Relaxed structures: Rb2ReCl6

Films of Rb2ReCl6 with (111) faces were cut to different thicknesses. Each has the bulk's composition, and bare surfaces. Indices refer to the conventional cell of the ordered crystal (Fm-3m). The in-plane lattice was held at the bulk's, and all atoms relaxed.

Rb2ReCl6 (Fm-3m), spin-polarized, not the ground state, relaxed in HSE06:
{"group": "Fm-3m", "cell": {"a": 10.209}, "sites": [["Cl", "24e", 0, 0, 0.2312], ["Rb", "8c", 0.25, 0.25, 0.25], ["Re", "4a", 0, 0, 0]]}

The (111) surface of Rb2ReCl6 (Fm-3m), 5.7 Å film, spin-polarized, not the ground state, relaxed in HSE06:
9
Lattice="7.2218 0 0 -3.6109 6.2543 0 0 0 15.8709" pbc="T T F"
Cl 3.611 0.155 6.571
Cl 1.939 3.05 6.571
Cl 5.283 3.05 6.571
Rb 0 0 6.727
Re 3.611 2.085 7.935
Rb 0 4.17 9.144
Cl 1.939 1.12 9.3
Cl 5.283 1.12 9.3
Cl 3.611 4.015 9.3

The (111) surface of Rb2ReCl6 (Fm-3m), 5.7 Å film, spin-polarized, not the ground state, relaxed in PBEsol:
9
Lattice="7.0322 0 0 -3.5161 6.09 0 0 0 15.8709" pbc="T T F"
Cl 3.516 0.112 6.574
Cl 1.855 2.989 6.574
Cl 5.177 2.989 6.574
Rb 0 0 6.737
Re 3.516 2.03 7.935
Rb 0 4.06 9.134
Cl 1.855 1.071 9.297
Cl 5.177 1.071 9.297
Cl 3.516 3.948 9.297

The (111) surface of Rb2ReCl6 (Fm-3m), 5.7 Å film, spin-polarized, not the ground state, relaxed in r2SCAN:
9
Lattice="7.1011 0 0 -3.5506 6.1498 0 0 0 15.8709" pbc="T T F"
Cl 3.551 0.115 6.566
Cl 1.875 3.017 6.566
Cl 5.226 3.017 6.566
Rb 0 0 6.701
Re 3.551 2.05 7.935
Rb 0 4.1 9.17
Cl 1.875 1.083 9.305
Cl 5.226 1.083 9.305
Cl 3.551 3.984 9.305

The (111) surface of Rb2ReCl6 (Fm-3m), 11.5 Å film, spin-polarized, not the ground state, relaxed in HSE06:
18
Lattice="7.2218 0 0 -3.6109 6.2543 0 0 0 21.6126" pbc="T T F"
Cl 3.611 0.147 6.497
Cl 1.932 3.054 6.497
Cl 5.289 3.054 6.497
Rb 0 0 6.654
Re 3.611 2.085 7.832
Cl 1.948 1.125 9.223
Cl 5.274 1.125 9.223
Cl 3.611 4.005 9.223
Rb 0 4.17 9.326
Rb 3.611 2.085 12.287
Cl 0 2.249 12.389
Cl -1.663 5.13 12.389
Cl 1.663 5.13 12.389
Re 0 4.17 13.781
Rb 0 0 14.959
Cl -1.678 3.2 15.115
Cl 1.678 3.2 15.115
Cl 0 6.108 15.115

The (111) surface of Rb2ReCl6 (Fm-3m), 11.5 Å film, spin-polarized, not the ground state, relaxed in PBEsol:
18
Lattice="7.0322 0 0 -3.5161 6.09 0 0 0 21.6126" pbc="T T F"
Cl 3.516 0.102 6.577
Cl 1.846 2.994 6.577
Cl 5.186 2.994 6.577
Rb 0 0 6.739
Re 3.516 2.03 7.907
Cl 1.863 1.076 9.294
Cl 5.169 1.076 9.294
Cl 3.516 3.939 9.294
Rb 0 4.06 9.362
Rb 3.516 2.03 12.251
Cl 0 2.151 12.319
Cl -1.653 5.014 12.319
Cl 1.653 5.014 12.319
Re 0 4.06 13.706
Rb 0 0 14.873
Cl -1.67 3.096 15.036
Cl 1.67 3.096 15.036
Cl 0 5.988 15.036

The (111) surface of Rb2ReCl6 (Fm-3m), 11.5 Å film, spin-polarized, not the ground state, relaxed in r2SCAN:
18
Lattice="7.1011 0 0 -3.5506 6.1498 0 0 0 21.6126" pbc="T T F"
Cl 3.551 0.107 6.539
Cl 1.868 3.021 6.539
Cl 5.233 3.021 6.539
Rb 0 0 6.677
Re 3.551 2.05 7.879
Cl 1.884 1.088 9.274
Cl 5.217 1.088 9.274
Cl 3.551 3.975 9.274
Rb 0 4.1 9.355
Rb 3.551 2.05 12.257
Cl 0 2.175 12.338
Cl -1.667 5.062 12.338
Cl 1.667 5.062 12.338
Re 0 4.1 13.734
Rb 0 0 14.935
Cl -1.683 3.128 15.074
Cl 1.683 3.128 15.074
Cl 0 6.043 15.074

The (111) surface of Rb2ReCl6 (Fm-3m), 17.2 Å film, spin-polarized, not the ground state, relaxed in HSE06:
27
Lattice="7.2218 0 0 -3.6109 6.2543 0 0 0 27.3543" pbc="T T F"
Cl 3.611 0.147 6.432
Cl 1.933 3.053 6.432
Cl 5.289 3.053 6.432
Rb 0 0 6.591
Re 3.611 2.085 7.766
Cl 1.949 1.125 9.158
Cl 5.273 1.125 9.158
Cl 3.611 4.004 9.158
Rb 0 4.17 9.259
Rb 3.611 2.085 12.211
Cl 0 2.243 12.314
Cl -1.669 5.133 12.314
Cl 1.669 5.133 12.314
Re 0 4.17 13.677
Cl -1.669 3.206 15.04
Cl 1.669 3.206 15.04
Cl 0 6.096 15.04
Rb 0 0 15.143
Rb 0 4.17 18.095
Cl 1.662 0.96 18.196
Cl 5.56 0.96 18.196
Cl 3.611 4.335 18.196
Re 0 0 19.588
Rb 3.611 2.085 20.763
Cl 0 1.937 20.922
Cl -1.933 5.286 20.922
Cl 1.933 5.286 20.922

The (111) surface of Rb2ReCl6 (Fm-3m), 17.2 Å film, spin-polarized, not the ground state, relaxed in PBEsol:
27
Lattice="7.0322 0 0 -3.5161 6.09 0 0 0 27.3543" pbc="T T F"
Cl 3.516 0.102 6.575
Cl 1.846 2.994 6.575
Cl 5.186 2.994 6.575
Rb 0 0 6.738
Re 3.516 2.03 7.905
Cl 1.863 1.076 9.292
Cl 5.169 1.076 9.292
Cl 3.516 3.939 9.292
Rb 0 4.06 9.366
Rb 3.516 2.03 12.244
Cl 0 2.142 12.321
Cl -1.661 5.019 12.321
Cl 1.661 5.019 12.321
Re 0 4.06 13.677
Cl -1.661 3.101 15.034
Cl 1.661 3.101 15.034
Cl 0 5.978 15.034
Rb 0 0 15.11
Rb 0 4.06 17.988
Cl 1.653 0.954 18.062
Cl 5.379 0.954 18.062
Cl 3.516 4.181 18.062
Re 0 0 19.45
Rb 3.516 2.03 20.616
Cl 0 1.928 20.779
Cl -1.846 5.126 20.779
Cl 1.846 5.126 20.779

The (111) surface of Rb2ReCl6 (Fm-3m), 17.2 Å film, spin-polarized, not the ground state, relaxed in r2SCAN:
27
Lattice="7.1011 0 0 -3.5506 6.1498 0 0 0 27.3543" pbc="T T F"
Cl 3.551 0.107 6.513
Cl 1.868 3.021 6.513
Cl 5.233 3.021 6.513
Rb 0 0 6.654
Re 3.551 2.05 7.853
Cl 1.884 1.088 9.25
Cl 5.217 1.088 9.25
Cl 3.551 3.974 9.25
Rb 0 4.1 9.331
Rb 3.551 2.05 12.23
Cl 0 2.167 12.31
Cl -1.674 5.066 12.31
Cl 1.674 5.066 12.31
Re 0 4.1 13.677
Cl -1.674 3.133 15.044
Cl 1.674 3.133 15.044
Cl 0 6.033 15.044
Rb 0 0 15.125
Rb 0 4.1 18.023
Cl 1.666 0.962 18.104
Cl 5.435 0.962 18.104
Cl 3.551 4.226 18.104
Re 0 0 19.501
Rb 3.551 2.05 20.7
Cl 0 1.943 20.841
Cl -1.868 5.178 20.841
Cl 1.868 5.178 20.841

The (111) surface of Rb2ReCl6 (Fm-3m), 23.0 Å film, spin-polarized, not the ground state, relaxed in HSE06:
36
Lattice="7.2218 0 0 -3.6109 6.2543 0 0 0 33.096" pbc="T T F"
Cl 3.611 0.147 6.342
Cl 1.932 3.054 6.342
Cl 5.289 3.054 6.342
Rb 0 0 6.499
Re 3.611 2.085 7.676
Cl 1.948 1.125 9.068
Cl 5.274 1.125 9.068
Cl 3.611 4.005 9.068
Rb 0 4.17 9.174
Rb 3.611 2.085 12.128
Cl 0 2.242 12.236
Cl -1.669 5.133 12.236
Cl 1.669 5.133 12.236
Re 0 4.17 13.599
Cl -1.669 3.206 14.962
Cl 1.669 3.206 14.962
Cl 0 6.097 14.962
Rb 0 0 15.075
Rb 0 4.17 18.021
Cl 1.669 0.964 18.134
Cl 5.553 0.964 18.134
Cl 3.611 4.327 18.134
Re 0 0 19.497
Cl 0 1.928 20.86
Cl -1.942 5.29 20.86
Cl 1.942 5.29 20.86
Rb 3.611 2.085 20.968
Rb 0 0 23.922
Cl 3.611 0.165 24.028
Cl 1.948 3.045 24.028
Cl 5.274 3.045 24.028
Re 3.611 2.085 25.42
Rb 0 4.17 26.597
Cl 1.932 1.116 26.754
Cl 5.289 1.116 26.754
Cl 3.611 4.023 26.754

The (111) surface of Rb2ReCl6 (Fm-3m), 23.0 Å film, spin-polarized, not the ground state, relaxed in PBEsol:
36
Lattice="7.0322 0 0 -3.5161 6.09 0 0 0 33.096" pbc="T T F"
Cl 3.516 0.102 6.576
Cl 1.846 2.994 6.576
Cl 5.186 2.994 6.576
Rb 0 0 6.739
Re 3.516 2.03 7.906
Cl 1.863 1.076 9.293
Cl 5.169 1.076 9.293
Cl 3.516 3.939 9.293
Rb 0 4.06 9.367
Rb 3.516 2.03 12.243
Cl 0 2.142 12.32
Cl -1.661 5.019 12.32
Cl 1.661 5.019 12.32
Re 0 4.06 13.676
Cl -1.661 3.101 15.033
Cl 1.661 3.101 15.033
Cl 0 5.978 15.033
Rb 0 0 15.113
Rb 0 4.06 17.983
Cl 1.661 0.959 18.063
Cl 5.371 0.959 18.063
Cl 3.516 4.172 18.063
Re 0 0 19.42
Cl 0 1.918 20.776
Cl -1.855 5.131 20.776
Cl 1.855 5.131 20.776
Rb 3.516 2.03 20.853
Rb 0 0 23.729
Cl 3.516 0.121 23.803
Cl 1.863 2.984 23.803
Cl 5.169 2.984 23.803
Re 3.516 2.03 25.19
Rb 0 4.06 26.357
Cl 1.846 1.066 26.52
Cl 5.186 1.066 26.52
Cl 3.516 3.958 26.52

The (111) surface of Rb2ReCl6 (Fm-3m), 23.0 Å film, spin-polarized, not the ground state, relaxed in r2SCAN:
36
Lattice="7.1011 0 0 -3.5506 6.1498 0 0 0 33.096" pbc="T T F"
Cl 3.551 0.107 6.516
Cl 1.868 3.021 6.516
Cl 5.233 3.021 6.516
Rb 0 0 6.653
Re 3.551 2.05 7.857
Cl 1.884 1.088 9.254
Cl 5.217 1.088 9.254
Cl 3.551 3.974 9.254
Rb 0 4.1 9.328
Rb 3.551 2.05 12.226
Cl 0 2.167 12.297
Cl -1.674 5.066 12.297
Cl 1.674 5.066 12.297
Re 0 4.1 13.663
Cl -1.674 3.133 15.03
Cl 1.674 3.133 15.03
Cl 0 6.033 15.03
Rb 0 0 15.1
Rb 0 4.1 17.996
Cl 1.674 0.966 18.066
Cl 5.427 0.966 18.066
Cl 3.551 4.217 18.066
Re 0 0 19.433
Cl 0 1.933 20.799
Cl -1.876 5.183 20.799
Cl 1.876 5.183 20.799
Rb 3.551 2.05 20.87
Rb 0 0 23.768
Cl 3.551 0.126 23.842
Cl 1.884 3.012 23.842
Cl 5.217 3.012 23.842
Re 3.551 2.05 25.239
Rb 0 4.1 26.443
Cl 1.868 1.078 26.58
Cl 5.233 1.078 26.58
Cl 3.551 3.993 26.58
